Relaxed structures from a DFT study of these cases:
- perovskite SrTiO3 with 1 Ca for Sr in 8 formula units; stress-free
- perovskite CaTiO3; stress-free

They can include metastable forms, forms that only their symmetry keeps from distorting, and reference structures, such as a clean host or a free molecule. Many lattices were held, and may come from another functional. Learned potentials proposed many of the starting structures, and made any amorphous part.

A crystal, started in the perovskite structure (CaSr7Ti8O24), loosely relaxed in PBEsol with the lattice free:
{"group": "R3", "cell": {"a": 10.998, "c": 13.448}, "sites": [["Ca", "3a", 0, 0, 0.9867], ["O", "9b", 0.0009, 0.2271, 0.0032], ["O", "9b", 0.0014, 0.268, 0.5032], ["O", "9b", 0.0652, 0.1674, 0.6712], ["O", "9b", 0.0667, 0.6682, 0.6721], ["O", "9b", 0.0686, 0.9012, 0.172], ["O", "9b", 0.0986, 0.6669, 0.1717], ["O", "9b", 0.164, 0.1004, 0.8393], ["O", "9b", 0.1676, 0.0683, 0.3378], ["Sr", "3a", 0, 0, 0.4974], ["Sr", "9b", 0.0015, 0.5014, 0.998], ["Sr", "9b", 0.1675, 0.8323, 0.831], ["Ti", "3a", 0, 0, 0.2458], ["Ti", "3a", 0, 0, 0.7466], ["Ti", "9b", 0.0021, 0.5015, 0.7464], ["Ti", "9b", 0.1669, 0.8327, 0.5802]]}

A crystal, started in the perovskite structure (CaSr7Ti8O24), loosely relaxed in PBEsol with the lattice free:
{"group": "Pmm2", "cell": {"a": 7.738, "b": 7.746, "c": 7.843}, "sites": [["Ca", "1c", 0.5, 0, 0.0304], ["O", "2e", 0.2345, 0, 0.7199], ["O", "2e", 0.2728, 0, 0.2535], ["O", "2f", 0.233, 0.5, 0.2194], ["O", "2f", 0.263, 0.5, 0.7554], ["O", "2g", 0, 0.23, 0.2206], ["O", "2g", 0, 0.2627, 0.759], ["O", "2h", 0.5, 0.2396, 0.7171], ["O", "2h", 0.5, 0.2693, 0.2537], ["O", "4i", 0.2332, 0.2647, 0.4877], ["O", "4i", 0.2736, 0.2277, 0.9886], ["Sr", "1a", 0, 0, 0.4923], ["Sr", "1a", 0, 0, 0.9899], ["Sr", "1b", 0, 0.5, 0.5098], ["Sr", "1b", 0, 0.5, 0.9942], ["Sr", "1c", 0.5, 0, 0.4989], ["Sr", "1d", 0.5, 0.5, 0.0038], ["Sr", "1d", 0.5, 0.5, 0.505], ["Ti", "4i", 0.2491, 0.2513, 0.2518], ["Ti", "4i", 0.2533, 0.2468, 0.7534]]}

A crystal, started in the perovskite structure (1 Ca, 24 O, 7 Sr and 8 Ti atoms), relaxed in PBEsol with the lattice free:
40
Lattice="7.7562 -0.0011 -0.0032 -0.0011 7.7861 -0.0008 -0.0032 -0.0008 7.7537" pbc="T T T"
O 1.708 2.027 0.045
O 6.054 1.994 0.044
O 2.149 5.77 0.043
O 5.604 5.788 0.042
Sr 7.726 0.028 0.086
Sr 3.836 3.887 0.092
Sr 7.725 3.938 0.083
Sr 3.851 7.777 0.078
O 3.886 2.007 1.778
O 0.002 5.9 1.757
O 2.027 0 1.893
O 5.754 7.781 1.929
Ti 5.768 1.925 2.037
O 5.902 3.89 2.041
Ti 1.872 5.845 2.042
Ti 5.779 5.833 2.046
Ti 1.886 1.916 2.053
O 1.867 3.894 2.071
O 3.884 5.768 2.221
O 0.006 1.814 2.256
O 2.172 1.878 3.925
O 5.598 1.894 3.924
O 6.084 5.942 3.921
O 1.671 5.985 3.923
Sr 3.84 3.832 3.957
Sr 7.725 3.881 3.952
Sr 3.839 7.743 3.958
Ca 7.668 7.773 4.006
O 0.005 1.828 5.599
O 3.882 5.777 5.629
O 1.871 3.896 5.773
O 5.896 3.892 5.799
O 2.013 0.003 5.941
O 5.77 -0.002 5.898
Ti 1.878 1.926 5.903
Ti 5.774 1.934 5.912
Ti 1.885 5.836 5.913
Ti 5.766 5.827 5.903
O 3.885 2.008 6.078
O 0.001 5.905 6.085

A crystal, started in the perovskite structure (1 Ca, 24 O, 7 Sr and 8 Ti atoms), relaxed in r2SCAN+rVV10 with the lattice free:
40
Lattice="7.7658 -0.001 -0.0017 -0.001 7.7968 -0.0007 -0.0017 -0.0007 7.7642" pbc="T T T"
O 2.123 5.789 0.049
O 5.634 5.805 0.049
Sr 7.74 0.02 0.08
O 1.734 2.014 0.051
O 6.029 1.99 0.05
Sr 3.85 3.893 0.083
Sr 7.741 3.933 0.079
Sr 3.859 7.79 0.075
O 3.886 2 1.811
O -0.002 5.902 1.795
O 2.009 -0.001 1.922
O 5.766 7.793 1.949
Ti 1.897 1.925 2.045
Ti 5.786 1.931 2.034
O 5.892 3.895 2.046
Ti 5.794 5.846 2.039
Ti 1.887 5.852 2.037
O 1.873 3.898 2.066
O 0.001 1.831 2.234
O 3.884 5.785 2.201
O 2.14 1.888 3.935
O 5.628 1.901 3.935
O 6.06 5.941 3.933
O 1.699 5.969 3.933
Sr 3.853 3.85 3.958
Sr 7.74 3.889 3.956
Sr 3.852 7.764 3.959
Ca 7.7 7.787 3.992
O 0 1.844 5.639
O 3.883 5.796 5.67
O 1.88 3.899 5.802
O 5.884 3.896 5.822
O 1.993 0 5.94
Ti 1.892 1.931 5.903
Ti 5.79 1.936 5.91
Ti 1.896 5.847 5.911
Ti 5.786 5.841 5.905
O 5.782 7.794 5.908
O 3.885 1.994 6.064
O -0.002 5.9 6.071

A crystal, started in the perovskite structure (CaSr7Ti8O24), relaxed in LDA with the lattice free:
{"group": "P-4m2", "cell": {"a": 7.667, "c": 7.731}, "sites": [["Ca", "1a", 0, 0, 0], ["O", "4h", 0.2592, 0.2592, 0], ["O", "4i", 0.2399, 0.2399, 0.5], ["O", "4j", 0, 0.2126, 0.2327], ["O", "4j", 0, 0.2817, 0.758], ["O", "4k", 0.2173, 0.5, 0.259], ["O", "4k", 0.2796, 0.5, 0.7419], ["Sr", "1b", 0.5, 0.5, 0], ["Sr", "1c", 0.5, 0.5, 0.5], ["Sr", "1d", 0, 0, 0.5], ["Sr", "2g", 0, 0.5, 0.005], ["Sr", "2g", 0, 0.5, 0.5075], ["Ti", "8l", 0.2491, 0.2492, 0.7511]]}
